Relaxed crystal structures

Rb3TlF6 (I4/mmm), relaxed in PBE0:
{"group": "I4/mmm", "cell": {"a": 6.978, "c": 9.648}, "sites": [["Rb", "2a", 0, 0, 0], ["Rb", "4d", 0, 0.5, 0.25], ["Tl", "2b", 0, 0, 0.5], ["F", "4e", 0, 0, 0.2693], ["F", "8j", 0.1942, 0.5, 0]]}

RbCdF3 (Pm-3m), relaxed in PBE0:
{"group": "Pm-3m", "cell": {"a": 4.443}, "sites": [["Rb", "1a", 0, 0, 0], ["Cd", "1b", 0.5, 0.5, 0.5], ["F", "3c", 0, 0.5, 0.5]]}

RbHgF3 (Pm-3m), relaxed in PBE0:
{"group": "Pm-3m", "cell": {"a": 4.562}, "sites": [["Rb", "1a", 0, 0, 0], ["Hg", "1b", 0.5, 0.5, 0.5], ["F", "3c", 0, 0.5, 0.5]]}

Rb2NaTlF6 (Fm-3m), relaxed in PBE0:
{"group": "Fm-3m", "cell": {"a": 8.873}, "sites": [["Rb", "8c", 0.25, 0.25, 0.25], ["Na", "4b", 0.5, 0.5, 0.5], ["Tl", "4a", 0, 0, 0], ["F", "24e", 0.243, 0, 0]]}

TlF (Pbcm), relaxed in PBE0:
{"group": "Pbcm", "cell": {"a": 6.582, "b": 6.013, "c": 5.057}, "sites": [["Tl", "4d", 0.2353, -0.0046, 0.25], ["F", "4d", 0.8745, 0.096, 0.25]]}

RbTl4F5 (I4/m), relaxed in PBE0:
{"group": "I4/m", "cell": {"a": 8.972, "c": 5.649}, "sites": [["Rb", "2a", 0, 0, 0], ["Tl", "8h", 0.1993, 0.4056, 0], ["F", "2b", 0, 0, 0.5], ["F", "8h", 0.089, 0.692, 0]]}

RbTl4F5 (I-4), relaxed in PBE0:
{"group": "I-4", "cell": {"a": 8.705, "c": 6.12}, "sites": [["Rb", "2a", 0, 0, 0], ["Tl", "8g", 0.0795, 0.3046, 0.4949], ["F", "2b", 0, 0, 0.5], ["F", "8g", 0.1063, 0.2931, 0.8879]]}

RbTl4F5 (I-4), relaxed in PBE0:
{"group": "I-4", "cell": {"a": 10.336, "c": 5.236}, "sites": [["Rb", "2a", 0, 0, 0], ["Tl", "8g", 0.3283, 0.1122, 0.5061], ["F", "2d", 0, 0.5, 0.75], ["F", "8g", 0.0548, 0.2228, 0.7429]]}

Rb2HgZnF6 (Fm-3m), relaxed in PBE0:
{"group": "Fm-3m", "cell": {"a": 8.675}, "sites": [["Rb", "8c", 0.25, 0.25, 0.25], ["Zn", "4b", 0.5, 0.5, 0.5], ["Hg", "4a", 0, 0, 0], ["F", "24e", 0.2645, 0, 0]]}

Rb2HgBeF6 (Fm-3m), relaxed in PBE0:
{"group": "Fm-3m", "cell": {"a": 8.251}, "sites": [["Rb", "8c", 0.25, 0.25, 0.25], ["Be", "4b", 0.5, 0.5, 0.5], ["Hg", "4a", 0, 0, 0], ["F", "24e", 0.2813, 0, 0]]}

RbTl4F5 (R3), relaxed in PBE0:
{"group": "R3", "cell": {"a": 7.116, "c": 20.611}, "sites": [["Rb", "3a", 0, 0, 0.385], ["Tl", "3a", 0, 0, 0.0703], ["Tl", "9b", 0.7014, 0.6679, 0.9136], ["F", "3a", 0, 0, 0.8647], ["F", "3a", 0, 0, 0.5128], ["F", "9b", 0.2576, 0.2675, -0.0041]]}

RbAg2LuF6 (R3), relaxed in PBE0:
{"group": "R3", "cell": {"a": 6.306, "c": 15.471}, "sites": [["Rb", "3a", 0, 0, 0], ["Ag", "3a", 0, 0, 0.2522], ["Ag", "3a", 0, 0, 0.5313], ["Lu", "3a", 0, 0, 0.7543], ["F", "9b", 0.028, 0.7334, 0.8322], ["F", "9b", 0.1163, 0.3724, 0.3349]]}
